Relaxed structures: F-43m LiZnN(110) on F-43m InP(110)

3 cells of LiZnN(110) on 2 of InP(110), with [1-1-2] along [001]; the film is strained by −1.1% and −1.1% in the plane and +0.8% along its normal. The learned potential PET-MAD placed the film on the substrate, for up to three pairs of terminations. DFT then relaxed up to 6 Å on each side of the interface, with the rest of the substrate held and the rest of the film rigid, and the same atoms of each slab alone.

The interface (22 In, 39 Li, 39 N, 22 P and 39 Zn atoms), relaxed in r2SCAN+rVV10:
161
Lattice="0 5.886 0 -8.3241 0 0 0 0 57.6" pbc="T T F"
P -6.245 4.235 6.664
P -2.083 4.235 6.664
In -4.165 5.468 7.325
In -0.003 5.468 7.325
In -6.24 2.93 8.885
In -2.079 2.93 8.885
P -8.322 1.466 8.985
P -4.16 1.466 8.985
P -6.242 4.383 11.018
P -2.08 4.383 11.018
In -8.322 5.865 11.078
In -4.16 5.865 11.078
P -4.162 1.472 13.125
P 0 1.472 13.125
In -6.243 2.943 13.125
In -2.081 2.943 13.125
In -4.162 0 15.206
In 0 0 15.206
P -6.243 4.415 15.206
P -2.081 4.415 15.206
P -4.162 1.472 17.287
P 0 1.472 17.287
In -6.243 2.943 17.287
In -2.081 2.943 17.287
In -4.162 0 19.368
In 0 0 19.368
P -6.243 4.415 19.368
P -2.081 4.415 19.368
P -4.162 1.472 21.449
P 0 1.472 21.449
In -6.243 2.943 21.449
In -2.081 2.943 21.449
In -4.175 5.799 23.449
P -2.042 4.433 23.472
In 0 0.059 23.588
P -6.291 4.393 23.593
P -4.127 1.46 25.412
In -6.245 2.788 25.612
In -2.147 3.047 25.564
P -0.063 1.448 25.772
In -4.346 0.189 27.568
P -2.201 4.556 27.625
In -8.191 5.562 27.68
P -5.995 4.13 27.782
Li -1.821 2.303 28.404
N -5.763 3.599 29.432
Zn -4.687 1.756 29.576
Li -3.379 3.854 29.727
Li -6.17 5.727 29.802
N -8.218 5.711 29.921
Zn -1.853 0.195 30.018
N -2.736 1.939 30.002
Zn -7.672 3.782 30.057
Zn -7.587 0.989 31.465
Li -6.018 2.855 31.488
Zn -1.904 2.891 31.485
N -5.484 0.925 31.558
Li -3.423 1.086 31.593
N -2.677 4.875 31.569
N -8.204 2.896 31.692
Li -0.628 4.872 31.702
Zn -4.646 5.015 31.784
Li -6.242 0.008 33.292
Zn -4.77 1.914 33.341
N -2.691 1.922 33.346
Li -0.601 1.917 33.317
Li -3.301 3.821 33.306
Zn -7.508 3.881 33.339
N -5.434 3.886 33.283
N -8.249 5.846 33.324
Zn -2.016 5.873 33.336
Zn -7.545 0.935 35.048
N -5.461 0.939 35.048
Li -3.382 0.936 35.048
N -8.236 2.901 35.048
Li -6.157 2.898 35.048
Zn -1.995 2.897 35.048
Zn -4.77 4.859 35.048
N -2.686 4.862 35.048
Li -0.607 4.86 35.048
Zn -4.77 1.916 36.779
N -2.686 1.919 36.78
Li -0.607 1.917 36.779
Zn -7.545 3.878 36.779
N -5.461 3.882 36.78
Li -3.382 3.879 36.779
N -8.236 5.843 36.78
Li -6.157 5.841 36.779
Zn -1.995 5.84 36.779
Zn -7.545 0.935 38.511
N -5.461 0.939 38.511
Li -3.382 0.936 38.511
N -8.236 2.901 38.511
Li -6.157 2.898 38.511
Zn -1.995 2.897 38.511
Zn -4.77 4.859 38.511
N -2.686 4.862 38.511
Li -0.607 4.86 38.511
Zn -4.77 1.916 40.242
N -2.686 1.919 40.243
Li -0.607 1.917 40.242
Zn -7.545 3.878 40.242
N -5.461 3.882 40.243
Li -3.382 3.879 40.242
N -8.236 5.843 40.243
Li -6.157 5.841 40.242
Zn -1.995 5.84 40.242
Zn -7.545 0.935 41.974
N -5.461 0.939 41.975
Li -3.382 0.936 41.974
N -8.236 2.901 41.975
Li -6.157 2.898 41.974
Zn -1.995 2.897 41.974
Zn -4.77 4.859 41.974
N -2.686 4.862 41.975
Li -0.607 4.86 41.974
Zn -4.77 1.916 43.706
N -2.686 1.919 43.706
Li -0.607 1.917 43.706
Zn -7.545 3.878 43.706
N -5.461 3.882 43.706
Li -3.382 3.879 43.706
N -8.236 5.843 43.706
Li -6.157 5.841 43.706
Zn -1.995 5.84 43.706
Zn -7.545 0.935 45.437
N -5.461 0.939 45.438
Li -3.382 0.936 45.437
N -8.236 2.901 45.438
Li -6.157 2.898 45.437
Zn -1.995 2.897 45.437
Zn -4.77 4.859 45.437
N -2.686 4.862 45.438
Li -0.607 4.86 45.437
Zn -4.759 1.931 47.128
N -2.685 1.922 47.147
Zn -7.534 3.893 47.128
N -5.459 3.884 47.147
N -8.234 5.846 47.147
Zn -1.984 5.855 47.128
Li -0.602 1.925 47.184
Li -3.377 3.887 47.184
Li -6.151 5.849 47.184
Li -3.406 0.903 48.791
Li -6.181 2.865 48.791
Li -0.631 4.827 48.791
N -5.465 0.935 48.904
N -8.24 2.897 48.904
N -2.691 4.859 48.904
Zn -7.556 0.922 48.963
Zn -2.007 2.884 48.963
Zn -4.782 4.846 48.963
Zn -1.883 0.112 50.387
Zn -4.658 2.074 50.387
Zn -7.433 4.036 50.387
N -2.703 1.898 50.569
N -5.478 3.86 50.569
N -8.253 5.822 50.569
Li -0.629 1.899 50.975
Li -3.403 3.861 50.975
Li -6.178 5.823 50.975

The strained slab of F-43m LiZnN(110) alone (39 Li, 39 N and 39 Zn atoms), relaxed in r2SCAN+rVV10:
117
Lattice="0 5.886 0 -8.3241 0 0 0 0 34.56" pbc="T T F"
Li -0.634 1.879 6.513
Li -3.408 3.841 6.514
Li -6.181 5.803 6.515
N -2.712 1.879 6.939
N -5.487 3.841 6.939
N -8.261 5.803 6.938
Zn -1.891 0.097 7.139
Zn -4.665 2.059 7.139
Zn -7.44 4.021 7.139
Zn -7.56 0.91 8.544
Zn -2.01 2.871 8.544
Zn -4.785 4.833 8.545
N -5.474 0.916 8.616
N -8.248 2.878 8.617
N -2.699 4.84 8.617
Li -3.416 0.882 8.726
Li -6.191 2.844 8.726
Li -0.641 4.806 8.726
Li -0.61 1.908 10.321
Li -3.384 3.87 10.321
Li -6.159 5.832 10.321
Zn -4.766 1.916 10.399
N -2.695 1.902 10.371
Zn -7.541 3.878 10.399
N -5.47 3.864 10.371
N -8.245 5.826 10.371
Zn -1.991 5.84 10.399
Zn -7.556 0.913 12.084
N -5.472 0.917 12.085
Li -3.393 0.914 12.084
N -8.247 2.879 12.085
Li -6.168 2.877 12.084
Zn -2.006 2.875 12.084
Zn -4.781 4.837 12.084
N -2.697 4.841 12.085
Li -0.618 4.838 12.084
Zn -4.781 1.894 13.816
N -2.697 1.898 13.816
Li -0.618 1.896 13.816
Zn -7.556 3.856 13.816
N -5.472 3.86 13.816
Li -3.393 3.858 13.816
N -8.247 5.822 13.816
Li -6.168 5.819 13.816
Zn -2.006 5.818 13.816
Zn -7.556 0.913 15.547
N -5.472 0.917 15.548
Li -3.393 0.914 15.547
N -8.247 2.879 15.548
Li -6.168 2.877 15.547
Zn -2.006 2.875 15.547
Zn -4.781 4.837 15.547
N -2.697 4.841 15.548
Li -0.618 4.838 15.547
Zn -4.781 1.894 17.279
N -2.697 1.898 17.279
Li -0.618 1.896 17.279
Zn -7.556 3.856 17.279
N -5.472 3.86 17.279
Li -3.393 3.858 17.279
N -8.247 5.822 17.279
Li -6.168 5.819 17.279
Zn -2.006 5.818 17.279
Zn -7.556 0.913 19.011
N -5.472 0.917 19.011
Li -3.393 0.914 19.011
N -8.247 2.879 19.011
Li -6.168 2.877 19.011
Zn -2.006 2.875 19.011
Zn -4.781 4.837 19.011
N -2.697 4.841 19.011
Li -0.618 4.838 19.011
Zn -4.781 1.894 20.742
N -2.697 1.898 20.743
Li -0.618 1.896 20.742
Zn -7.556 3.856 20.742
N -5.472 3.86 20.743
Li -3.393 3.858 20.742
N -8.247 5.822 20.743
Li -6.168 5.819 20.742
Zn -2.006 5.818 20.742
Zn -7.556 0.913 22.474
N -5.472 0.917 22.474
Li -3.393 0.914 22.474
N -8.247 2.879 22.474
Li -6.168 2.877 22.474
Zn -2.006 2.875 22.474
Zn -4.781 4.837 22.474
N -2.697 4.841 22.474
Li -0.618 4.838 22.474
Zn -4.77 1.909 24.164
N -2.696 1.9 24.184
Li -0.613 1.904 24.22
Zn -7.545 3.871 24.164
N -5.47 3.862 24.184
Li -3.388 3.866 24.22
N -8.245 5.824 24.184
Li -6.162 5.828 24.22
Zn -1.995 5.833 24.164
Li -3.417 0.881 25.828
Li -6.192 2.843 25.828
Li -0.642 4.805 25.828
N -5.476 0.913 25.941
N -8.251 2.875 25.941
N -2.702 4.837 25.941
Zn -7.567 0.901 25.999
Zn -2.018 2.863 25.999
Zn -4.793 4.825 25.999
Zn -1.894 0.091 27.424
Zn -4.669 2.053 27.424
Zn -7.444 4.015 27.424
N -2.714 1.876 27.605
N -5.489 3.838 27.605
N -8.264 5.8 27.605
Li -0.64 1.878 28.011
Li -3.414 3.84 28.011
Li -6.189 5.802 28.011
